Relaxed surfaces of TlPd2Se3 (P-3m1)

Miller indices refer to the conventional cell with roughly a = 7.4 Å, c = 5.6 Å. A slab's termination, or an adsorbate's site, needn't be the most stable one. Unless it was free, the lattice is the bulk crystal's, which may come from another functional.

A (0001) slab (8 Pd, 12 Se and 4 Tl atoms), relaxed in PBEsol:
24
Lattice="7.4233 0 0 -3.7116 6.4288 0 0 0 23.8011" pbc="T T F"
Tl 0 4.286 7.135
Se 1.894 1.094 7.862
Se 5.529 1.094 7.862
Se 3.712 4.241 7.862
Pd 0 0 9.104
Pd 3.712 0.019 9.134
Pd 1.873 3.205 9.134
Pd 5.551 3.205 9.134
Se 0 2.169 10.35
Se -1.834 5.344 10.35
Se 1.834 5.344 10.35
Tl 3.712 2.143 11.123
Tl 0 4.286 12.678
Se 1.878 1.084 13.451
Se 5.545 1.084 13.451
Se 3.712 4.26 13.451
Pd 0 0 14.698
Pd -1.839 3.224 14.667
Pd 1.839 3.224 14.667
Pd 0 6.409 14.667
Se 0 2.187 15.939
Se -1.817 5.335 15.939
Se 1.817 5.335 15.939
Tl 3.712 2.143 16.666

A (20-21) slab (16 Pd, 24 Se and 8 Tl atoms), relaxed in PBEsol:
48
Lattice="7.4233 0 0 -3.7116 12.7313 0 0 0 23.3346" pbc="T T F"
Se 3.712 3.148 7.282
Se -1.817 9.8 7.306
Se 1.817 9.8 7.306
Tl 0 3.795 7.372
Pd 0 8.215 7.556
Pd 3.712 8.262 7.607
Se -1.838 6.586 7.69
Se 1.838 6.586 7.69
Tl 0 12.141 7.682
Pd 1.879 1.671 7.836
Pd 5.544 1.671 7.836
Se 0 0.124 8.021
Tl 3.712 4.261 9.893
Se 3.712 8.104 10.081
Pd -1.878 6.483 10.168
Pd 1.878 6.483 10.168
Se 1.883 1.701 10.294
Se 5.541 1.701 10.294
Se 0 4.884 10.298
Tl 0 8.689 10.266
Pd 0 0.056 10.54
Pd 3.712 0.049 10.565
Se -1.829 11.13 10.707
Se 1.829 11.13 10.707
Se 1.883 6.344 12.628
Se 5.54 6.344 12.628
Pd 0 4.686 12.795
Pd 3.712 4.694 12.77
Se 1.883 3.042 13.041
Se 5.541 3.042 13.041
Se 3.712 12.59 13.036
Tl 3.712 8.785 13.068
Pd -1.833 10.991 13.166
Pd 1.833 10.991 13.166
Se 0 9.37 13.254
Tl 3.712 0.481 13.441
Se 0 4.619 15.314
Pd 1.879 3.071 15.499
Pd 5.544 3.071 15.499
Se -1.874 10.888 15.644
Se 1.874 10.888 15.644
Tl 3.712 5.333 15.653
Pd 0 9.212 15.728
Pd 3.712 9.259 15.779
Tl 0 0.947 15.962
Se -1.894 7.674 16.028
Se 1.894 7.674 16.028
Se 3.712 1.594 16.053

A (30-31) slab (24 Pd, 36 Se and 12 Tl atoms), relaxed in PBEsol with the first 26 atoms held:
72
Lattice="7.4233 0 0 -3.7116 17.6928 0 0 0 26.3787" pbc="T T F"
Pd -1.856 11.406 11.193
Pd 1.856 11.406 11.193
Tl 3.712 9.197 11.481
Se 1.885 6.684 11.633
Se 5.538 6.684 11.633
Se 0 9.859 11.703
Pd 0 5.119 12.191
Pd 3.712 5.119 12.191
Se 0 0.379 12.679
Se 1.885 3.554 12.749
Se 5.538 3.554 12.749
Tl 3.712 1.041 12.901
Pd -1.856 16.525 13.189
Pd 1.856 16.525 13.189
Tl 3.712 14.316 13.478
Se -1.885 11.803 13.63
Se 1.885 11.803 13.63
Se 0 14.978 13.7
Pd 0 10.238 14.188
Pd 3.712 10.238 14.188
Se 0 5.497 14.675
Se 1.885 8.673 14.745
Se 5.538 8.673 14.745
Tl 3.712 6.16 14.897
Pd 1.856 3.951 15.186
Pd 5.567 3.951 15.186
Se -1.786 13.755 7.092
Se 1.889 14.128 7.391
Se -3.429 17.449 7.7
Tl -0.905 16.277 7.755
Pd 1.768 16.477 8.131
Pd 0.061 12.644 8.168
Pd 3.75 12.708 8.221
Se -1.797 11.106 8.741
Se 3.72 7.788 8.773
Tl 0.001 8.443 8.769
Se 1.893 11.124 8.756
Se 5.473 1.112 9.153
Pd 1.872 6.316 9.269
Pd 5.55 6.296 9.272
Tl 3.69 3.959 9.481
Se 2.024 1.466 9.661
Se 0.009 4.767 9.663
Pd -3.646 17.667 10.16
Pd 0.034 17.526 10.285
Se 3.708 12.949 10.749
Tl 0.012 13.614 10.812
Se -1.872 16.02 10.8
Se 1.923 15.979 10.804
Tl 0.012 1.743 15.566
Se 3.708 2.407 15.63
Se 1.84 17.029 15.579
Se -1.788 17.071 15.575
Pd 3.745 15.523 16.093
Pd 0.066 15.383 16.219
Se 0.009 10.59 16.716
Se 2.024 13.891 16.718
Tl 3.69 11.398 16.897
Pd 1.872 9.041 17.11
Pd -1.873 9.061 17.107
Se -1.95 14.245 17.225
Se 1.893 4.233 17.622
Se 5.626 4.251 17.638
Tl 0.001 6.914 17.61
Se 3.72 7.569 17.606
Pd 3.75 2.649 18.157
Pd 0.061 2.713 18.211
Pd -1.944 16.573 18.247
Tl 2.807 16.773 18.623
Se 0.282 15.6 18.679
Se 1.889 1.229 18.988
Se 5.637 1.602 19.287

A (11-21) slab (32 Pd, 48 Se and 16 Tl atoms), relaxed in PBEsol with the first 36 atoms held:
96
Lattice="9.2355 0 0 -0.571 18.4622 0 0 0 26.654" pbc="T T F"
Tl 8.073 4.111 11.398
Tl 7.788 13.343 11.398
Se 5.245 5.385 11.632
Se 4.96 14.616 11.632
Se 0.747 0.792 11.681
Se 0.461 10.023 11.681
Se 3.752 8.349 11.789
Se 3.466 17.58 11.789
Pd 7.744 1.446 12.492
Pd 2.983 6.062 12.492
Pd 7.458 10.677 12.492
Pd 2.698 15.293 12.492
Se 2.215 3.775 13.194
Se 1.929 13.006 13.194
Se 5.505 2.101 13.303
Se 5.22 11.332 13.303
Se 0.721 6.739 13.351
Se 0.436 15.97 13.351
Tl 7.129 8.012 13.585
Tl 6.843 17.243 13.585
Pd 0 4.477 14.03
Pd 4.475 9.093 14.03
Pd -0.286 13.708 14.03
Pd 4.189 18.324 14.03
Tl 2.107 0.942 14.474
Tl 1.821 10.173 14.474
Se 8.514 2.215 14.708
Se 8.229 11.446 14.708
Se 3.73 6.854 14.757
Se 3.445 16.085 14.757
Se 7.021 5.179 14.865
Se 6.735 14.41 14.865
Pd 6.252 2.892 15.567
Pd 1.492 7.508 15.567
Pd 5.967 12.124 15.567
Pd 1.206 16.739 15.567
Se 3.925 3.651 7.243
Se 3.64 12.882 7.243
Tl 0.342 5.693 7.737
Tl 0.057 14.925 7.737
Pd 2.935 1.559 7.873
Pd 2.65 10.79 7.873
Se 6.222 3.545 8.054
Se 5.936 12.776 8.054
Se 1.815 8.543 8.267
Se 1.53 17.775 8.267
Tl 4.623 7.328 8.398
Tl 4.338 16.559 8.398
Se 0.747 2.344 8.674
Se 0.461 11.575 8.674
Pd 6.995 5.601 9.032
Pd 6.709 14.832 9.032
Pd 0.044 0.068 9.392
Pd -0.241 9.299 9.392
Pd 4.393 4.601 9.472
Pd 4.108 13.833 9.472
Se 2.181 5.267 10.24
Se 1.896 14.499 10.24
Se 7.008 0.694 10.252
Se 8.342 7.123 10.348
Se 6.722 9.925 10.252
Se 8.057 16.354 10.348
Tl 4.093 1.831 10.403
Tl 3.807 11.062 10.403
Pd 1.464 3.018 10.959
Pd 6.002 7.68 10.994
Pd 1.179 12.25 10.959
Pd 5.716 16.911 10.994
Se 3.922 3.523 16.182
Se 3.636 12.754 16.182
Se 5.531 0.557 16.266
Se 8.477 8.189 16.329
Se 5.245 9.788 16.266
Se 8.191 17.42 16.329
Tl 1.124 4.919 16.882
Tl 0.838 14.15 16.882
Pd 3.309 1.272 16.958
Pd 7.669 5.984 17.038
Pd 3.024 10.503 16.958
Pd 7.383 15.215 17.038
Se 2.428 8.256 17.747
Se 2.142 17.487 17.747
Se 6.877 3.786 17.849
Se 6.592 13.017 17.849
Se 1.143 1.965 17.894
Se 0.858 11.196 17.894
Tl 5.109 6.606 18.44
Tl 4.823 15.837 18.44
Pd 4.53 3.729 18.483
Pd 4.244 12.961 18.483
Pd 0.158 8.936 18.555
Pd -0.127 18.168 18.555
Se 8.25 6.946 19.202
Se 7.964 16.177 19.202
Se 2.357 3.339 19.452
Se 2.071 12.57 19.452

A (11-20) slab (12 Pd, 18 Se and 6 Tl atoms), relaxed in PBEsol with the first 18 atoms held:
36
Lattice="5.4945 0 0 0 12.8575 0 0 0 25.5349" pbc="T T F"
Pd 0 0 10.912
Se 4.239 2.177 10.912
Tl 1.953 4.286 10.912
Pd 0 6.429 10.912
Tl 3.541 8.572 10.912
Se 1.255 10.681 10.912
Se 4.239 5.34 12.738
Se 1.255 7.517 12.738
Se 1.255 1.088 12.797
Pd 0 3.214 12.767
Pd 0 9.643 12.767
Se 4.239 11.769 12.797
Pd 0 0 14.623
Tl 3.541 2.143 14.623
Se 1.255 4.252 14.623
Pd 0 6.429 14.623
Se 4.239 8.606 14.623
Tl 1.953 10.715 14.623
Tl 3.561 2.011 6.764
Se 1.094 3.662 6.89
Pd 1.281 5.458 8.484
Se 0.842 0.729 8.662
Se 4.459 12.03 8.754
Pd 5.328 2.945 8.899
Se 4.351 5.247 8.968
Se 1.227 7.797 9.139
Pd 5.43 9.833 9.116
Se 1.241 1.179 16.403
Se 4.12 5.355 16.37
Pd 0.017 9.525 16.391
Se 4.353 11.61 16.396
Pd 5.479 3.282 16.455
Se 1.26 7.426 16.595
Pd 0.373 5.633 18.025
Se 5.069 3.443 18.898
Tl 2.728 4.881 18.978

A (21-30) slab (20 Pd, 30 Se and 10 Tl atoms), relaxed in PBEsol with the first 24 atoms held:
60
Lattice="5.4945 0 0 0 19.6402 0 0 0 26.1442" pbc="T T F"
Se 1.255 14.741 10.813
Se 1.255 4.877 10.851
Tl 3.541 2.806 11.25
Se 4.239 12.604 11.224
Pd 0 0.701 11.655
Pd 0 10.522 11.655
Se 1.255 8.439 12.085
Tl 1.953 18.237 12.06
Se 4.239 6.302 12.497
Se 4.239 16.166 12.458
Pd 0 4.209 12.87
Pd 0 14.029 12.87
Se 1.255 2.115 13.243
Se 1.255 11.891 13.281
Tl 3.541 9.82 13.68
Se 4.239 19.618 13.654
Pd 0 7.716 14.085
Pd 0 17.536 14.085
Tl 1.953 5.611 14.49
Se 1.255 15.454 14.515
Se 4.239 3.54 14.888
Se 4.239 13.316 14.927
Pd 0 1.403 15.299
Pd 0 11.223 15.299
Tl 2.025 3.684 7.048
Se 1.067 13.247 7.085
Se 4.616 2.154 7.423
Se 4.784 11.728 7.482
Se 0.915 7.217 8.128
Pd 0.068 9.503 8.061
Pd 0.053 0.033 8.167
Se 1.017 17.473 8.371
Se 4.521 5.731 8.504
Tl 3.551 15.485 8.689
Pd 0.064 3.596 9.191
Pd 0.008 13.291 9.286
Tl 1.988 11.123 9.478
Se 1.296 1.524 9.702
Se 4.235 9.121 10.072
Se 4.205 18.895 10.101
Pd 5.491 7.012 10.46
Pd 5.475 16.83 10.483
Se 1.278 9.157 15.638
Se 1.24 18.913 15.727
Se 4.171 6.938 16.012
Tl 3.452 16.802 16.164
Pd 0.012 4.908 16.461
Pd 0.008 14.767 16.452
Se 4.026 0.367 17.082
Se 1.072 2.796 17.152
Pd 3.543 2.781 17.195
Se 4.123 10.276 17.158
Tl 1.851 12.623 17.269
Pd 5.492 8.336 17.611
Pd 5.451 18.142 17.631
Pd 4.596 12.556 17.802
Se 0.973 6.25 18.311
Se 1.028 16.065 18.303
Se 4.547 14.737 18.843
Tl 3.648 4.966 18.905

A (12-31) slab (20 Pd, 30 Se and 10 Tl atoms), relaxed in PBEsol with the first 20 atoms held:
60
Lattice="9.2355 0 0 3.5544 12.7761 0 0 0 25.284" pbc="T T F"
Tl 4.716 11.976 10.583
Se 10.575 10.156 10.743
Se 6.999 0.641 11.382
Se 8.8 6.988 11.417
Pd 1.777 3.153 11.644
Pd 3.554 9.541 11.644
Se 5.791 5.666 11.907
Se 7.545 12.095 11.872
Se 5.769 8.926 12.546
Tl 2.392 7.106 12.706
Tl 4.431 3.017 12.805
Pd 8.029 5.061 12.756
Pd 9.807 11.45 12.756
Se 1.054 1.196 12.965
Se 10.268 4.457 13.604
Se 12.069 10.805 13.64
Pd 3.269 0.582 13.867
Pd 5.046 6.97 13.867
Se 7.259 3.135 14.094
Se 9.06 9.482 14.129
Se 12.142 11.034 7.395
Se 10.131 4.224 7.592
Se 8.861 0.705 7.654
Pd 7.968 8.048 8.086
Tl 8.6 12.311 8.181
Pd 3.098 3.766 8.413
Tl 10.651 8.16 8.365
Pd 4.981 10.305 8.381
Pd 6.829 1.681 8.509
Se 7.157 5.918 8.666
Se 5.334 3.394 9.322
Se 7.201 9.925 9.264
Pd 9.481 5.685 9.463
Pd 11.291 12.069 9.466
Se 4.272 8.32 9.616
Se 2.495 1.775 9.714
Tl 8.415 3.197 10.307
Se 2.468 5.173 10.358
Pd 6.524 7.61 10.506
Pd 4.731 1.288 10.589
Se 5.511 0.028 14.725
Pd 11.314 8.867 14.901
Pd 9.539 2.503 14.975
Tl 5.508 10.991 15.014
Se 4.408 4.933 15.127
Tl 7.719 6.823 15.202
Se 2.602 1.921 15.829
Se 4.264 8.291 15.834
Pd 8.253 10.88 15.955
Pd 6.538 4.22 16.102
Se 10.596 6.998 16.351
Se 8.542 0.995 16.743
Pd 3.566 6.215 17.033
Pd 1.548 0.101 17.104
Se 8.607 3.367 17.164
Tl 5.177 2.054 17.514
Se 7.24 9.356 17.606
Tl 10.35 9.688 17.713
Se 7.065 11.749 17.944
Se 5.478 5.207 18.078

A (03-31) slab (24 Pd, 36 Se and 12 Tl atoms), relaxed in PBEsol with the first 28 atoms held:
72
Lattice="7.4233 0 0 3.7116 17.6928 0 0 0 26.3787" pbc="T T F"
Se 7.423 12.198 11.091
Se 5.538 9.464 11.193
Se 9.308 9.464 11.193
Tl 3.712 12.836 11.376
Pd 5.567 16.525 11.665
Pd 9.279 16.525 11.665
Tl 3.712 2.521 11.953
Se 1.885 5.893 12.137
Se 5.538 5.893 12.137
Se 7.423 3.159 12.238
Pd 3.712 10.238 12.663
Pd 7.423 10.238 12.663
Se 7.423 17.317 13.088
Se 5.538 14.583 13.189
Se 9.308 14.583 13.189
Tl 7.423 0.263 13.373
Pd 1.856 3.951 13.661
Pd 5.567 3.951 13.661
Tl 3.712 7.639 13.95
Se 5.538 11.012 14.133
Se 9.308 11.012 14.133
Se 7.423 8.277 14.235
Pd 3.712 15.357 14.659
Pd 7.423 15.357 14.659
Se 3.712 4.743 15.084
Se 1.826 2.009 15.186
Se 5.597 2.009 15.186
Tl 7.423 5.381 15.369
Tl 4.008 2.25 7.324
Se 9.139 17.158 7.431
Se 6.369 12.837 7.745
Se 8.722 13.228 8.03
Tl 7.612 9.661 8.054
Se 3.719 11.25 8.093
Tl 3.896 8.662 8.441
Pd 4.486 6.181 8.535
Pd 7.299 0.052 8.845
Se 6.852 6.894 8.757
Pd 3.655 0.028 9.034
Se 2.126 4.965 8.957
Se 5.492 4.106 9.305
Pd 5.698 11.397 9.608
Pd 9.241 11.472 9.649
Tl 7.328 15.062 9.816
Pd 1.948 7.298 9.858
Se 1.731 0.851 10.222
Se 5.527 0.893 10.346
Se 3.704 15.713 10.261
Pd 7.404 5.169 10.557
Pd 3.711 4.978 10.814
Pd 5.564 9.155 15.639
Pd 9.283 9.008 15.681
Tl 3.724 12.732 15.714
Se 5.572 16.147 16.113
Se 9.271 16.164 16.114
Se 7.428 13.354 16.359
Pd 7.442 2.853 16.617
Pd 3.713 2.88 16.664
Se 3.722 9.855 17.084
Se 2.049 6.945 17.153
Pd 7.128 7.581 17.22
Tl 7.408 10.534 17.391
Pd 4.384 7.586 17.513
Pd 5.378 14.207 17.529
Pd 9.481 14.213 17.508
Tl 0.296 0.337 17.929
Se 5.654 3.615 18.095
Se 1.814 3.606 18.155
Se 5.814 6.031 18.523
Se 2.936 1.591 18.689
Se 3.714 12.711 18.908
Se 3.708 15.087 19.064

A (11-20) slab (12 Pd, 18 Se and 6 Tl atoms), relaxed in PBEsol:
36
Lattice="5.4945 0 0 0 12.8575 0 0 0 25.5349" pbc="T T F"
Se 4.576 6.073 6.937
Se 1.334 6.948 7.098
Pd 4.549 4.074 8.331
Tl 1.808 4.113 8.428
Tl 3.565 8.692 8.845
Se 0.965 10.581 8.87
Pd 0.144 6.479 9.219
Pd 0.043 12.766 9.22
Se 4.172 1.934 9.393
Se 4.348 5.33 10.945
Se 1.487 7.543 10.909
Pd 0.055 9.548 10.903
Se 1.306 1.038 11.014
Pd 0.101 3.183 11.026
Se 4.217 11.62 10.968
Tl 3.596 2.072 12.767
Se 1.449 4.256 12.767
Pd 0.195 6.413 12.767
Se 4.345 8.513 12.767
Tl 1.965 10.607 12.767
Pd 0.002 12.737 12.767
Se 1.306 1.038 14.521
Pd 0.101 3.183 14.509
Se 4.348 5.33 14.59
Se 1.487 7.543 14.626
Pd 0.055 9.548 14.631
Se 4.217 11.62 14.566
Se 4.172 1.934 16.142
Pd 0.144 6.479 16.316
Pd 0.043 12.766 16.315
Tl 3.565 8.692 16.69
Se 0.965 10.581 16.665
Tl 1.808 4.113 17.107
Pd 4.549 4.074 17.204
Se 1.334 6.948 18.437
Se 4.576 6.073 18.598

A (21-31) slab (20 Pd, 30 Se and 10 Tl atoms), relaxed in PBEsol with the first 18 atoms held:
60
Lattice="9.2355 0 0 -3.5544 12.7761 0 0 0 25.739" pbc="T T F"
Tl -2.392 9.263 11.339
Se 8.229 3.366 11.644
Pd -0.286 5.725 11.758
Pd -2.063 12.113 11.758
Se 0.436 8.083 11.872
Tl 1.821 2.187 12.178
Se 1.929 5.244 12.738
Se 0.176 11.673 12.703
Pd 4.475 1.245 12.869
Pd 2.698 7.633 12.869
Se 5.22 3.593 13.036
Se 3.466 10.022 13.001
Tl 7.129 0.303 13.561
Se 4.96 7.183 13.867
Pd 7.458 3.153 13.981
Pd 5.681 9.541 13.981
Se -2.833 11.9 14.094
Tl -1.448 6.003 14.4
Se 1.159 8.317 7.067
Tl 4.701 7.461 7.647
Pd 2.912 9.678 8.006
Se 6.126 4.104 8.214
Se -0.965 8.473 8.3
Se 5.151 10.503 8.348
Pd 7.098 6.35 8.497
Pd 0.102 0.076 8.617
Se 0.923 2.337 8.609
Tl 0.511 5.309 8.932
Se 3.938 4.254 9.242
Pd 3.14 1.952 9.548
Se -1.172 12.411 9.471
Pd 1.16 8.19 9.582
Tl 1.512 11.111 9.928
Se 5.293 1.415 10.545
Se 3.427 7.881 10.481
Pd 5.975 3.837 10.698
Pd 4.2 10.239 10.671
Se 4.907 12.578 10.904
Se 6.68 6.232 10.955
Se 0.489 2.734 14.854
Se -1.356 9.047 14.948
Pd 1.237 5.058 15.052
Pd -0.6 11.427 15.131
Se 3.711 1.046 15.215
Se 2.021 7.375 15.297
Se 1.916 10.994 15.877
Pd 5.947 0.601 16.093
Pd 4.284 7.04 16.167
Se 6.597 2.941 16.302
Tl 3.668 4.158 16.563
Tl 4.526 9.978 16.759
Se 8.103 0.31 17.174
Pd -0.341 2.575 17.155
Pd -2.149 8.91 17.308
Se 0.723 4.757 17.448
Se 6.391 6.573 17.376
Se -1.802 11.316 17.405
Pd 0.39 10.46 17.599
Tl 0.487 7.765 17.871
Se 4.324 6.501 18.568

A (22-41) slab (28 Pd, 42 Se and 14 Tl atoms), relaxed in PBEsol:
84
Lattice="12.8575 0 0 6.4288 11.5989 0 0 0 26.1995" pbc="T T F"
Tl 11.048 0.822 6.94
Se 7.177 6.389 7.259
Se 4.277 0.301 7.523
Se 14.049 6.044 7.555
Pd 16.247 6.897 7.908
Se 5.559 8.022 7.944
Pd 6.458 1.138 7.972
Pd 9.351 7.214 8.006
Se 8.657 2.214 8.125
Tl 2.077 3.149 8.321
Se 11.574 8.046 8.282
Pd 13.193 1.093 8.67
Tl 10.444 4.653 8.861
Se 4.269 5.111 9.215
Se 14.02 10.927 9.194
Se 7.751 10.628 9.283
Pd 12.786 6.393 9.641
Pd 3.185 0.623 9.678
Pd 9.627 0.578 9.696
Pd 6.41 6.375 9.67
Se 5.28 1.83 10.016
Tl 14.992 8.198 10.122
Se 11.605 1.959 10.185
Se 8.529 7.598 10.217
Tl 10.751 9.746 10.587
Se 13.925 4.622 10.912
Se 7.493 4.55 10.973
Se 17.128 10.369 10.956
Pd 6.435 0.021 11.286
Pd 6.436 11.57 11.339
Pd 3.211 5.761 11.367
Pd 9.59 5.754 11.475
Se 2.137 1.196 11.813
Se 5.316 6.974 11.809
Se 11.706 6.987 11.756
Tl 8.553 1.844 11.984
Tl 4.291 3.333 12.425
Se 10.71 3.95 12.743
Se 13.935 9.846 12.656
Se 7.517 9.803 12.776
Pd 6.429 5.206 13.1
Pd 12.858 5.206 13.1
Pd 9.643 11.005 13.1
Pd 16.072 11.005 13.1
Se 5.34 0.608 13.423
Se 11.78 0.566 13.544
Se 15.005 6.461 13.457
Tl 8.567 7.078 13.774
Tl 17.162 8.567 14.216
Se 7.542 3.437 14.39
Se 14.009 3.425 14.444
Se 10.72 9.215 14.386
Pd 3.268 4.657 14.725
Pd 9.647 4.65 14.833
Pd 6.423 10.391 14.913
Pd 12.85 10.44 14.861
Se 8.587 0.042 15.243
Se 5.364 5.861 15.226
Se 11.79 5.789 15.287
Tl 2.107 0.665 15.612
Se 4.328 2.814 15.983
Se 14.11 8.452 16.014
Tl 10.723 2.213 16.078
Se 7.577 8.581 16.183
Pd 6.447 4.036 16.529
Pd 9.672 9.788 16.522
Pd 16.088 9.834 16.504
Pd 12.929 4.018 16.559
Se 11.535 11.382 16.916
Se 8.589 5.3 16.985
Se 18.124 11.083 17.005
Tl 15.271 5.758 17.338
Pd 12.522 9.318 17.53
Se 14.141 2.365 17.917
Tl 10.781 7.262 17.878
Se 17.058 8.197 18.075
Pd 3.506 3.198 18.193
Pd 6.399 9.273 18.228
Se 7.299 2.389 18.256
Pd 9.468 3.514 18.291
Se 11.666 4.367 18.644
Se 8.581 10.11 18.676
Se 5.68 4.022 18.94
Tl 14.667 9.589 19.26

A (11-21) slab (32 Pd, 48 Se and 16 Tl atoms), relaxed in PBEsol:
96
Lattice="12.8575 0 0 0 13.2613 0 0 0 26.7026" pbc="T T F"
Se 3.754 9.875 7.747
Se 11.049 4.054 7.872
Se 11.457 0.672 8.044
Pd 12.412 11.769 7.963
Se 5.464 6.304 8.078
Se 11.667 6.327 8.139
Se 5.288 12.723 8.18
Tl 4.246 2.821 8.316
Tl 10.694 9.734 8.446
Pd 9.387 5.659 8.693
Se 7.163 4.636 8.831
Pd 3.015 11.963 8.808
Pd 9.69 12.516 8.9
Pd 3.369 5.424 8.987
Tl 2.187 8.115 9.235
Tl 8.588 1.891 9.3
Pd 5.483 10.547 9.298
Se 1.248 4.441 9.532
Se 2.193 0.866 9.601
Se 8.559 7.724 9.637
Se 0.985 10.937 9.636
Se 7.825 11.146 9.592
Pd 12.796 0.019 10.29
Pd 0.072 6.486 10.262
Pd 6.482 13.136 10.318
Pd 6.44 6.56 10.357
Se 5.299 1.917 11.066
Se 11.791 8.545 11.064
Se 5.391 8.697 11.051
Se 10.663 12.354 11.113
Se 11.806 2.168 11.16
Tl 10.657 5.007 11.232
Se 4.327 5.496 11.217
Tl 4.145 11.715 11.513
Pd 3.28 7.646 11.835
Pd 3.15 1.019 11.882
Pd 9.665 1.174 11.911
Pd 9.653 7.638 11.865
Tl 2.082 3.653 12.201
Tl 8.619 10.354 12.256
Se 7.555 0.059 12.524
Se 1.159 6.575 12.504
Se 8.539 3.244 12.613
Se 7.53 6.62 12.59
Se 2.195 9.711 12.592
Se 1.01 13.243 12.58
Pd 0.032 8.655 13.347
Pd 6.481 8.74 13.301
Pd 12.806 2.046 13.402
Pd 6.397 2.131 13.356
Se 4.234 1.075 14.11
Se 11.757 4.166 14.113
Se 10.747 7.542 14.089
Se 5.419 10.804 14.123
Se 5.27 4.211 14.199
Se 11.731 10.727 14.178
Tl 10.668 0.432 14.446
Tl 4.347 7.133 14.502
Pd 9.633 3.148 14.838
Pd 9.621 9.612 14.792
Pd 3.279 9.767 14.82
Pd 3.148 3.14 14.867
Tl 2.284 12.333 15.189
Se 2.101 5.29 15.485
Tl 8.629 5.779 15.471
Se 7.481 8.618 15.542
Se 7.495 2.241 15.638
Se 1.13 8.869 15.637
Se 8.624 11.693 15.59
Se 1.038 2.089 15.652
Pd 12.846 4.226 16.346
Pd 6.357 4.3 16.44
Pd 6.49 10.767 16.413
Pd 12.804 10.911 16.384
Se 10.727 3.062 17.065
Se 4.236 9.92 17.101
Se 11.462 12.901 17.11
Se 5.443 13.11 17.066
Se 5.18 6.345 17.171
Pd 0.946 0.239 17.404
Tl 10.699 8.895 17.403
Tl 4.241 2.671 17.467
Pd 3.06 5.362 17.716
Pd 9.596 11.532 17.802
Se 12.123 6.15 17.872
Pd 3.414 12.085 17.894
Pd 9.9 5.127 18.009
Tl 8.592 1.052 18.257
Tl 2.183 7.965 18.387
Se 1.141 11.324 18.523
Se 0.965 4.482 18.625
Se 7.619 4.459 18.564
Se 7.829 10.114 18.658
Pd 6.875 12.278 18.739
Se 8.237 6.732 18.831
Se 2.675 0.911 18.955

A (10-10) slab (16 Pd, 24 Se and 8 Tl atoms), relaxed in PBEsol:
48
Lattice="9.2355 0 0 2.6978 8.8327 0 0 0 27.2575" pbc="T T F"
Pd 2.595 8.426 7.517
Se 8.357 5.369 8.079
Se 5.546 3.176 8.231
Se 10.523 6.545 8.177
Se 4.826 8.802 8.231
Pd 3.547 1.89 8.362
Tl 7.748 8.382 9.185
Tl 1.691 3.766 9.303
Se 5.248 5.348 9.291
Se 8.452 0.959 9.351
Pd 7.446 5.661 10.346
Pd 1.449 1.042 10.406
Pd 10.315 7.697 10.384
Pd 4.439 3.377 10.546
Tl 7.14 2.919 11.403
Se 9.642 5.604 11.449
Tl 3.795 7.229 11.421
Se 3.703 1.211 11.452
Se 0.698 2.074 12.521
Se 6.644 6.477 12.538
Se 9.719 8.729 12.525
Se 3.677 4.36 12.626
Pd 2.947 2.181 13.629
Pd 5.927 4.387 13.629
Pd 8.915 6.598 13.629
Pd 11.92 8.823 13.629
Se 5.244 2.243 14.632
Se 2.188 0.061 14.737
Se 8.136 4.462 14.72
Se 11.188 6.745 14.732
Tl 8.022 1.518 15.837
Se 2.239 3.187 15.805
Se 8.177 7.585 15.809
Tl 4.878 5.976 15.854
Pd 4.526 3.259 16.711
Pd 1.42 1.082 16.851
Pd 7.589 5.468 16.911
Pd 10.374 7.616 16.873
Se 3.386 7.803 17.907
Tl 4.096 0.517 17.954
Se 6.647 3.457 17.967
Tl 10.28 4.961 18.073
Pd 2.844 2.841 18.896
Se 9.828 2.045 19.027
Se 4.657 4.377 19.027
Se 9.333 8.152 19.081
Se 7.576 6.424 19.179
Pd 8.816 0.02 19.741

A (31-40) slab (28 Pd, 42 Se and 14 Tl atoms), relaxed in PBEsol with the first 30 atoms held:
84
Lattice="5.4945 0 0 0 26.7651 0 0 0 26.8811" pbc="T T F"
Se 1.255 12.321 11.37
Tl 1.953 25.736 11.36
Pd 0 4.632 11.658
Pd 0 18.015 11.658
Se 4.239 23.709 11.945
Tl 3.541 10.294 11.955
Se 1.255 2.582 12.219
Se 1.255 15.981 12.275
Pd 0 8.235 12.549
Pd 0 21.618 12.549
Se 4.239 0.49 12.823
Se 4.239 13.889 12.879
Tl 1.953 6.177 13.143
Se 1.255 19.527 13.153
Pd 0 11.838 13.441
Pd 0 25.221 13.441
Se 4.239 4.15 13.728
Tl 3.541 17.5 13.738
Se 1.255 9.788 14.002
Se 1.255 23.186 14.058
Pd 0 2.059 14.332
Pd 0 15.441 14.332
Se 4.239 7.696 14.606
Se 4.239 21.095 14.662
Tl 1.953 13.383 14.926
Se 1.255 26.733 14.936
Pd 0 5.662 15.224
Pd 0 19.044 15.224
Se 4.239 11.356 15.511
Tl 3.541 24.706 15.521
Tl 1.854 10.781 7.531
Se 4.342 18.766 7.649
Se 1.227 24.076 7.71
Se 4.061 5.677 7.832
Se 4.505 9.402 8.146
Pd 5.329 16.666 8.208
Tl 3.633 22.497 8.167
Pd 5.382 3.778 8.394
Se 0.828 14.445 8.415
Se 1.335 1.886 8.696
Pd 1.433 26.254 8.679
Pd 5.418 7.301 9.049
Se 4.47 12.981 8.968
Pd 5.357 20.429 9.074
Se 4.407 26.213 9.115
Tl 1.902 18.451 9.384
Se 1.279 5.293 9.624
Pd 0.03 10.916 9.811
Pd 5.433 24.039 9.835
Tl 3.454 3.113 10.247
Se 4.149 16.48 10.265
Se 1.194 22.02 10.37
Se 1.222 8.854 10.464
Pd 5.469 1.105 10.706
Pd 5.464 14.413 10.797
Se 4.196 6.666 11.166
Se 4.158 20.01 11.15
Se 1.271 17.009 15.741
Se 1.294 3.635 15.78
Pd 0.01 9.241 16.127
Pd 5.467 22.606 16.163
Se 4.225 14.894 16.396
Se 4.255 1.558 16.535
Se 1.302 7.171 16.689
Tl 1.98 20.547 16.761
Pd 0.027 12.865 16.981
Pd 0.055 26.282 16.976
Se 4.141 18.463 17.214
Tl 3.481 5.066 17.35
Se 1.134 24.184 17.67
Pd 0.103 3.163 17.827
Se 1.082 10.807 17.837
Pd 5.479 16.474 17.834
Pd 3.553 10.781 17.868
Se 4.05 8.353 18.011
Se 4.079 22.032 18.108
Tl 1.978 1.073 18.527
Pd 5.352 20.046 18.504
Pd 0.036 6.526 18.612
Se 0.955 14.385 18.695
Se 1.244 18.162 19.088
Se 4.973 25.141 19.064
Se 1.317 4.597 19.308
Tl 3.633 13.128 19.367
